Relaxed crystal structures

Ba(OH)Cl·2H2O (P4/nmm), relaxed in r2SCAN:
{"group": "P4/nmm", "origin": 2, "cell": {"a": 4.515, "c": 11.567}, "sites": [["Ba", "2c", 0.25, 0.25, 0.3194], ["Cl", "2c", 0.25, 0.25, 0.5956], ["O", "4f", 0.75, 0.25, 0.1802], ["O", "2c", 0.25, 0.25, 0.93], ["H", "2c", 0.25, 0.25, 0.013], ["H", "8i", 0.25, 0.9297, 0.8713]]}

Ba(OH)Cl·2H2O (P4/nmm), relaxed in PBEsol:
{"group": "P4/nmm", "origin": 2, "cell": {"a": 4.476, "c": 11.687}, "sites": [["Ba", "2c", 0.25, 0.25, 0.3246], ["Cl", "2c", 0.25, 0.25, 0.5928], ["O", "4f", 0.75, 0.25, 0.1886], ["O", "2c", 0.25, 0.25, 0.9211], ["H", "2c", 0.25, 0.25, 0.0042], ["H", "8i", 0.25, 0.9342, 0.8631]]}

Ba2YO3Cl (P4/nmm), relaxed in r2SCAN:
{"group": "P4/nmm", "origin": 2, "cell": {"a": 4.397, "c": 14.848}, "sites": [["Ba", "2c", 0.25, 0.25, 0.0947], ["Ba", "2c", 0.25, 0.25, 0.3527], ["Y", "2c", 0.25, 0.25, 0.7817], ["O", "2c", 0.25, 0.25, 0.9265], ["O", "4f", 0.75, 0.25, 0.2414], ["Cl", "2c", 0.25, 0.25, 0.5756]]}

Ba2LuO3Cl (P4/nmm), relaxed in r2SCAN:
{"group": "P4/nmm", "origin": 2, "cell": {"a": 4.33, "c": 14.838}, "sites": [["Ba", "2c", 0.25, 0.25, 0.0952], ["Ba", "2c", 0.25, 0.25, 0.3517], ["Lu", "2c", 0.25, 0.25, 0.7834], ["O", "2c", 0.25, 0.25, 0.924], ["O", "4f", 0.75, 0.25, 0.2388], ["Cl", "2c", 0.25, 0.25, 0.5766]]}

BaCl2·2H2O (P4/nmm), relaxed in r2SCAN:
{"group": "P4/nmm", "origin": 2, "cell": {"a": 4.905, "c": 10.848}, "sites": [["Ba", "2c", 0.25, 0.25, 0.3156], ["Cl", "2c", 0.25, 0.25, 0.5996], ["O", "4f", 0.75, 0.25, 0.1913], ["Cl", "2c", 0.25, 0.25, 0.9779], ["H", "8i", 0.25, 0.907, 0.8655]]}

BaMg(OH)4 (P4/nmm), relaxed in r2SCAN:
{"group": "P4/nmm", "origin": 2, "cell": {"a": 6.517, "c": 6.517}, "sites": [["Ba", "2a", 0.75, 0.25, 0], ["Mg", "2c", 0.25, 0.25, 0.2657], ["O", "8j", 0.4664, 0.4664, 0.2374], ["H", "8j", 0.5299, 0.5299, 0.3539]]}

Ba2YHO3 (P4/nmm), relaxed in r2SCAN:
{"group": "P4/nmm", "origin": 2, "cell": {"a": 4.371, "c": 13.872}, "sites": [["Ba", "2c", 0.25, 0.25, 0.1004], ["Ba", "2c", 0.25, 0.25, 0.3749], ["Y", "2c", 0.25, 0.25, 0.7638], ["O", "2c", 0.25, 0.25, 0.9205], ["O", "4f", 0.75, 0.25, 0.2598], ["H", "2c", 0.25, 0.25, 0.5781]]}

Ba2LuO3Br (P4/nmm), relaxed in r2SCAN:
{"group": "P4/nmm", "origin": 2, "cell": {"a": 4.352, "c": 15.322}, "sites": [["Ba", "2c", 0.25, 0.25, 0.0921], ["Ba", "2c", 0.25, 0.25, 0.3393], ["Lu", "2c", 0.25, 0.25, 0.791], ["O", "2c", 0.25, 0.25, 0.9268], ["O", "4f", 0.75, 0.25, 0.2299], ["Br", "2c", 0.25, 0.25, 0.5781]]}
